Relaxed structures: P6/mmm TiB2(10-12) on Cmcm CaPtO3(011)

2 cells of TiB2(10-12) on 1 of CaPtO3(011), with [1-210] along [100]; the film is strained by +3.8% and −0.1% in the plane and −0.2% along its normal. The learned potential PET-MAD placed the film on the substrate, for up to three pairs of terminations. DFT then relaxed up to 6 Å on each side of the interface, with the rest of the substrate held and the rest of the film rigid, and the same atoms of each slab alone.

The interface (32 B, 16 Ca, 48 O, 16 Pt and 16 Ti atoms), relaxed in r2SCAN+rVV10:
128
Lattice="3.142 0 0 0 12.2933 0 0 0 48" pbc="T T F"
O 3.141 4.692 6.904
O 1.572 2.18 6.963
O 3.14 7.942 7.357
Ca 1.569 5.943 7.792
Pt 1.567 9.107 7.844
Pt 0.001 3.032 7.896
Ca 1.567 0.005 8.029
O 3.138 10.443 8.123
O 3.137 1.266 8.918
O 1.572 3.839 8.965
O 0.001 6.235 9.801
O 1.572 8.82 9.83
O 1.572 11.92 10.392
Ca 3.141 3.97 10.809
Pt 1.572 7.051 10.814
Pt 3.142 0.864 10.866
Ca 0.001 10.123 10.894
O 1.57 2.077 11.337
O 1.568 5.314 11.825
O 0.001 7.874 11.854
O 0 0.469 12.81
O 1.571 10.197 12.756
O 0 3.634 13.312
Ca 1.571 1.796 13.802
Pt 1.571 4.86 13.795
Ca 1.571 7.924 13.788
Pt 0 11.007 13.795
O 0 6.086 14.277
O 0 9.251 14.779
O 1.571 11.817 14.833
O 0 1.849 15.703
O 1.571 4.415 15.757
O 1.571 7.579 16.259
Pt 1.571 2.659 16.742
Ca 0 5.742 16.749
Pt 0 8.806 16.742
Ca 0 11.869 16.735
O 1.571 10.032 17.224
O 1.571 0.903 17.726
O 0 3.469 17.78
O 1.571 5.794 18.65
O 0 8.36 18.704
O 0 11.525 19.206
Pt 1.571 0.458 19.689
Ca 1.571 3.521 19.682
Pt 0 6.604 19.689
Ca 1.571 9.687 19.696
O 0 1.684 20.171
O 0 4.848 20.673
O 1.571 7.414 20.728
O 0 9.739 21.597
O 1.571 0.012 21.651
O 1.571 3.177 22.154
Ca 0 1.339 22.643
Pt 0 4.403 22.636
Ca 0 7.467 22.629
Pt 1.571 10.549 22.636
O 1.571 5.629 23.118
O 1.571 8.793 23.62
O 0 11.36 23.675
O 1.573 1.389 24.476
O 0.001 3.955 24.581
O 0.002 7.169 25.128
Pt 0.002 2.163 25.515
Ca 1.573 11.48 25.543
Ca 1.573 5.277 25.588
Pt 1.573 8.373 25.607
O 0.002 9.621 26.055
O 0.002 0.437 26.491
O 1.573 2.92 26.58
O 0.002 5.224 27.333
O 1.575 7.94 27.645
Ca 0.006 3.229 28.337
Ca 0.005 9.414 28.365
O 1.577 11.192 28.376
Pt 1.577 6.117 28.623
Pt 0.007 0.185 28.724
O 1.578 1.475 29.118
O 1.579 4.328 29.755
O 0.011 8.343 30.434
Ti 1.583 7.242 30.81
Ti 1.581 0.751 30.921
B 1.581 4.831 31.095
B 1.582 10.826 31.554
B 0.01 5.486 31.743
B 0.011 11.528 31.783
Ti 0.011 9.311 32.241
Ti 0.011 3.162 32.28
B 0.011 0.816 32.664
B 0.011 6.906 32.746
B 1.582 1.563 33.105
B 1.582 7.703 33.133
Ti 1.582 5.348 33.569
Ti 1.582 11.552 33.682
B 1.582 3.052 34.046
B 1.582 9.192 34.074
B 0.011 3.794 34.505
B 0.011 9.933 34.536
Ti 0.011 1.467 34.956
Ti 0.011 7.602 34.972
B 0.011 5.282 35.419
B 0.011 11.427 35.453
B 1.582 6.02 35.873
B 1.582 12.169 35.891
Ti 1.583 3.703 36.344
Ti 1.583 9.85 36.344
B 1.581 1.366 36.793
B 1.581 7.513 36.793
B 0.011 2.11 37.242
B 0.011 8.256 37.242
Ti 0.011 5.924 37.715
Ti 0.011 12.071 37.715
B 0.009 3.603 38.16
B 0.009 9.75 38.16
B 1.581 4.357 38.614
B 1.581 10.503 38.614
Ti 1.582 1.978 39.032
Ti 1.582 8.124 39.032
B 1.581 5.852 39.596
B 1.581 11.998 39.596
B 0.011 0.455 40.015
B 0.011 6.602 40.015
Ti 0.01 4.217 40.435
Ti 0.01 10.363 40.435
B 0.011 2.021 40.823
B 0.011 8.168 40.823
B 1.583 2.789 41.103
B 1.583 8.935 41.103

The strained slab of P6/mmm TiB2(10-12) alone (32 B and 16 Ti atoms), relaxed in r2SCAN+rVV10:
48
Lattice="3.142 0 0 0 12.2933 0 0 0 24" pbc="T T F"
Ti 1.587 0.79 6.959
Ti 1.587 6.936 6.959
B 1.587 4.683 7.365
B 1.587 10.83 7.365
B 0.015 5.374 7.624
B 0.015 11.521 7.624
Ti 0.015 3.112 8.218
Ti 0.015 9.259 8.218
B 0.015 0.773 8.628
B 0.015 6.919 8.628
B 1.587 1.526 9.082
B 1.587 7.672 9.082
Ti 1.587 5.347 9.587
Ti 1.587 11.493 9.586
B 1.587 3.018 10.019
B 1.587 9.165 10.019
B 0.016 3.758 10.47
B 0.016 9.905 10.47
Ti 0.015 1.426 10.917
Ti 0.015 7.573 10.917
B 0.015 5.245 11.393
B 0.015 11.392 11.393
B 1.586 5.986 11.835
B 1.586 12.132 11.835
Ti 1.587 3.667 12.299
Ti 1.587 9.813 12.299
B 1.586 1.329 12.749
B 1.586 7.476 12.749
B 0.015 2.073 13.197
B 0.015 8.22 13.197
Ti 0.015 5.888 13.671
Ti 0.015 12.034 13.671
B 0.014 3.566 14.116
B 0.014 9.713 14.116
B 1.585 4.32 14.57
B 1.585 10.466 14.57
Ti 1.587 1.941 14.988
Ti 1.587 8.088 14.988
B 1.585 5.815 15.552
B 1.585 11.962 15.552
B 0.015 0.418 15.971
B 0.015 6.565 15.971
Ti 0.015 4.18 16.391
Ti 0.015 10.326 16.391
B 0.016 1.984 16.779
B 0.016 8.131 16.779
B 1.587 2.752 17.059
B 1.587 8.898 17.059

The interface (32 B, 16 Ca, 48 O, 16 Pt and 16 Ti atoms), relaxed in r2SCAN+rVV10:
128
Lattice="3.142 0 0 0 12.2933 0 0 0 48" pbc="T T F"
O 3.141 4.692 7.026
O 1.572 2.18 7.086
O 3.14 7.942 7.48
Ca 1.569 5.943 7.914
Pt 0.001 3.032 8.019
Pt 1.567 9.107 7.967
Ca 1.567 0.005 8.152
O 3.138 10.443 8.246
O 3.137 1.266 9.041
O 1.572 3.839 9.087
O 0.001 6.235 9.924
O 1.572 8.82 9.953
O 1.572 11.92 10.515
Ca 3.141 3.97 10.931
Pt 1.572 7.051 10.937
Pt 3.142 0.864 10.988
Ca 0.001 10.123 11.016
O 1.57 2.077 11.46
O 1.568 5.314 11.948
O 0.001 7.874 11.977
O 0 0.469 12.933
O 1.571 10.197 12.878
O 0 3.634 13.435
Ca 1.571 1.796 13.924
Pt 1.571 4.86 13.917
Ca 1.571 7.924 13.91
Pt 0 11.007 13.917
O 0 6.086 14.399
O 0 9.251 14.901
O 1.571 11.817 14.956
O 0 1.849 15.825
O 1.571 4.415 15.88
O 1.571 7.579 16.382
Pt 1.571 2.659 16.864
Ca 0 5.742 16.871
Pt 0 8.806 16.864
Ca 0 11.869 16.857
O 1.571 10.032 17.346
O 1.571 0.903 17.848
O 0 3.469 17.903
O 1.571 5.794 18.772
O 0 8.36 18.827
O 0 11.525 19.329
Pt 1.571 0.458 19.811
Ca 1.571 3.521 19.804
Pt 0 6.604 19.811
Ca 1.571 9.687 19.818
O 0 1.684 20.293
O 0 4.848 20.795
O 1.571 7.414 20.85
O 0 9.739 21.719
O 1.571 0.012 21.774
O 1.571 3.177 22.276
Ca 0 1.339 22.765
Pt 0 4.403 22.758
Ca 0 7.467 22.751
Pt 1.571 10.549 22.758
O 1.571 5.629 23.24
O 1.571 8.793 23.742
O 0 11.36 23.797
O 1.527 1.344 24.628
O 3.03 3.897 24.687
O 0.006 7.178 25.235
Ca 1.406 5.252 25.636
Pt 3.095 2.128 25.66
Pt 1.585 8.382 25.724
Ca 1.573 11.462 25.732
O 0.016 9.604 26.235
O 3.139 0.457 26.739
O 1.513 2.868 26.721
O 2.848 5.125 27.353
O 1.609 7.897 27.715
O 1.651 11.103 28.283
Ca 3.13 3.064 28.453
Pt 1.571 6.049 28.52
Ca 0.04 9.238 28.61
Pt 0.093 12.284 28.868
O 1.668 1.237 29.457
O 1.586 4.287 29.617
O 0.37 6.736 30.249
B 0.168 11.288 30.743
B 1.787 4.561 31.045
B 0.231 5.554 31.006
B 1.747 10.653 31.167
Ti 1.754 0.736 31.429
Ti 1.791 6.977 31.725
B 1.785 3.077 32.052
B 1.771 9.216 32.086
B 0.205 2.314 32.381
B 0.207 8.503 32.564
Ti 0.221 4.631 32.926
Ti 0.192 10.805 32.966
B 0.197 0.842 33.348
B 0.213 7.007 33.474
B 1.767 0.094 33.809
B 1.782 6.241 33.892
Ti 1.773 2.407 34.276
Ti 1.775 8.572 34.362
B 1.776 4.73 34.779
B 1.768 10.898 34.767
B 0.203 3.984 35.215
B 0.199 10.157 35.23
Ti 0.199 0.176 35.666
Ti 0.205 6.306 35.688
B 0.202 2.503 36.143
B 0.202 8.649 36.143
B 1.773 1.765 36.588
B 1.773 7.912 36.588
Ti 1.773 4.091 37.05
Ti 1.773 10.238 37.05
B 1.772 0.28 37.515
B 1.772 6.427 37.515
B 0.201 5.675 37.947
B 0.201 11.822 37.947
Ti 0.201 1.868 38.386
Ti 0.201 8.015 38.386
B 0.2 4.187 38.886
B 0.2 10.334 38.886
B 1.771 3.441 39.345
B 1.771 9.588 39.345
Ti 1.772 5.797 39.763
Ti 1.772 11.943 39.763
B 1.772 1.914 40.377
B 1.772 8.06 40.377
B 0.203 1.195 40.609
B 0.203 7.342 40.609
Ti 0.199 3.51 41.044
Ti 0.199 9.657 41.044

The strained slab of P6/mmm TiB2(10-12) alone (32 B and 16 Ti atoms), relaxed in r2SCAN+rVV10:
48
Lattice="3.142 0 0 0 12.2933 0 0 0 24" pbc="T T F"
B 0.022 5.364 6.951
B 0.022 11.51 6.951
B 1.593 4.611 7.241
B 1.593 10.758 7.241
Ti 1.593 0.671 7.603
Ti 1.593 6.818 7.603
B 1.593 3.038 8.017
B 1.593 9.185 8.017
B 0.022 2.285 8.435
B 0.022 8.431 8.435
Ti 0.022 4.569 9.01
Ti 0.022 10.715 9.01
B 0.022 0.798 9.41
B 0.022 6.945 9.41
B 1.593 0.046 9.874
B 1.593 6.193 9.874
Ti 1.593 2.365 10.315
Ti 1.593 8.512 10.315
B 1.593 4.693 10.794
B 1.593 10.84 10.794
B 0.022 3.948 11.24
B 0.022 10.095 11.24
Ti 0.021 0.135 11.699
Ti 0.021 6.281 11.699
B 0.022 2.456 12.16
B 0.022 8.602 12.16
B 1.593 1.718 12.605
B 1.593 7.865 12.605
Ti 1.593 4.044 13.067
Ti 1.593 10.191 13.067
B 1.592 0.233 13.532
B 1.592 6.38 13.532
B 0.021 5.628 13.964
B 0.021 11.775 13.964
Ti 0.021 1.821 14.403
Ti 0.021 7.968 14.403
B 0.02 4.14 14.903
B 0.02 10.287 14.903
B 1.591 3.394 15.362
B 1.591 9.541 15.362
Ti 1.592 5.75 15.78
Ti 1.592 11.896 15.78
B 1.592 1.867 16.394
B 1.592 8.014 16.394
B 0.023 1.148 16.626
B 0.023 7.295 16.626
Ti 0.019 3.463 17.061
Ti 0.019 9.61 17.061
